Relaxed point defects in Rh3V (Pm-3m)

Each is one defect in a periodic cell, named by the atoms that it adds and removes. Nearby atoms may have rearranged, and its site needn't be the most stable one. Unless it was free, the lattice is the bulk crystal's, which may come from another functional.

One V vacancy (Rh48V15), relaxed in r2SCAN:
63
Lattice="7.5477 7.5477 0 7.5477 0 7.5477 -15.0955 -15.0955 -15.0955" pbc="T T T"
Rh -11.318 -13.206 -13.206
Rh -9.437 -11.325 -13.206
V -7.548 -7.548 -11.351
Rh -9.437 -13.206 -11.325
V -11.322 -11.322 -11.322
Rh -9.437 -9.437 -11.318
Rh -5.658 -5.658 -11.318
Rh -9.437 -11.318 -9.437
Rh -7.548 -9.433 -9.433
Rh -5.663 -7.548 -9.433
Rh -3.777 -5.658 -9.437
V -7.548 -11.351 -7.548
Rh -5.663 -9.433 -7.548
V -7.548 -7.548 -7.548
V -3.745 -7.548 -7.548
Rh -5.663 -5.663 -7.548
Rh -1.897 -5.651 -7.548
V -3.774 -3.774 -7.548
Rh -1.885 -1.885 -7.548
Rh -5.658 -11.318 -5.658
Rh -3.777 -9.437 -5.658
Rh -5.663 -7.548 -5.663
Rh -1.897 -7.548 -5.651
Rh -3.777 -5.658 -5.658
Rh 0 -5.651 -5.651
Rh -1.889 -3.77 -5.658
Rh 0 -1.885 -5.663
V -3.774 -7.548 -3.774
Rh -1.889 -5.658 -3.77
V -3.774 -3.774 -3.774
V 0 -3.774 -3.774
Rh -1.889 -1.889 -3.777
Rh 1.889 -1.889 -3.777
Rh 1.889 1.889 -3.777
V 0 0 -3.745
Rh -1.885 -7.548 -1.885
Rh 0 -5.663 -1.885
Rh -1.889 -3.777 -1.889
Rh 1.889 -3.777 -1.889
Rh 0 -1.897 -1.897
Rh 3.777 -1.889 -1.889
Rh 1.897 0 -1.897
Rh 3.777 1.889 -1.889
V 0 -3.745 0
Rh 1.897 -1.897 0
V 3.745 0 0
Rh 1.897 1.897 0
Rh 5.663 1.885 0
V 3.774 3.774 0
Rh 5.651 5.651 0
Rh 1.889 -3.777 1.889
Rh 3.777 -1.889 1.889
Rh 1.897 0 1.897
Rh 5.663 0 1.885
Rh 7.548 1.885 1.885
Rh 7.548 5.651 1.897
V 3.774 0 3.774
V 7.548 3.774 3.774
Rh 9.437 5.658 3.777
Rh 5.651 0 5.651
Rh 7.548 1.897 5.651
Rh 9.437 3.777 5.658
Rh 11.318 5.658 5.658

One Rh vacancy (Rh47V16), relaxed in r2SCAN:
63
Lattice="7.5477 7.5477 0 7.5477 0 7.5477 -15.0955 -15.0955 -15.0955" pbc="T T T"
Rh -11.347 -13.209 -13.209
Rh -7.548 -9.431 -13.209
Rh -5.691 -7.531 -13.209
V -11.311 -11.315 -11.315
V -7.548 -11.319 -11.319
Rh -9.438 -9.437 -11.32
Rh -7.548 -13.209 -9.431
Rh -9.438 -11.32 -9.437
Rh -7.548 -9.435 -9.435
Rh -5.658 -7.549 -9.432
Rh -3.774 -5.661 -9.435
V -3.785 -7.554 -7.554
Rh -5.691 -13.209 -7.531
Rh -5.658 -9.432 -7.549
V -7.548 -7.55 -7.55
V 0 -7.501 -7.501
Rh -5.661 -5.661 -7.545
Rh -1.856 -5.661 -7.531
V 0 -3.821 -7.501
Rh -3.774 -9.435 -5.661
Rh -5.661 -7.545 -5.661
Rh -1.856 -7.531 -5.661
Rh -3.748 -5.661 -5.661
Rh -1.856 -3.791 -5.661
Rh 1.856 -3.791 -5.661
Rh 0 -1.891 -5.661
V 0 -7.501 -3.821
Rh -1.856 -5.661 -3.791
Rh 1.856 -5.661 -3.791
V 0 -3.821 -3.821
Rh 1.89 -1.884 -3.772
V 0 -0.002 -3.772
V 3.763 -0.007 -3.767
Rh 1.887 1.887 -3.777
Rh 0 -5.661 -1.891
Rh 1.89 -3.772 -1.884
Rh 0 -1.887 -1.887
Rh 3.774 -1.887 -1.887
Rh 1.89 -0.001 -1.89
Rh 5.658 -0.001 -1.884
Rh 3.774 1.887 -1.887
Rh 5.658 3.775 -1.884
V 0 -3.772 -0.002
V 3.763 -3.767 -0.007
Rh 1.89 -1.89 -0.001
Rh 5.658 -1.884 -0.001
V 3.785 -0.007 -0.007
Rh 5.661 1.887 0.003
V 3.785 3.781 -0.007
Rh 5.658 5.658 -0.001
Rh 1.887 -3.777 1.887
Rh 3.774 -1.887 1.887
Rh 5.661 0.003 1.887
Rh 7.548 1.887 1.887
Rh 5.661 3.771 1.887
Rh 5.658 -1.884 3.775
V 3.785 -0.007 3.781
Rh 5.661 1.887 3.771
V 11.311 3.781 3.781
Rh 9.438 5.658 3.775
Rh 5.658 -0.001 5.658
Rh 9.438 3.775 5.658
Rh 11.322 5.661 5.661
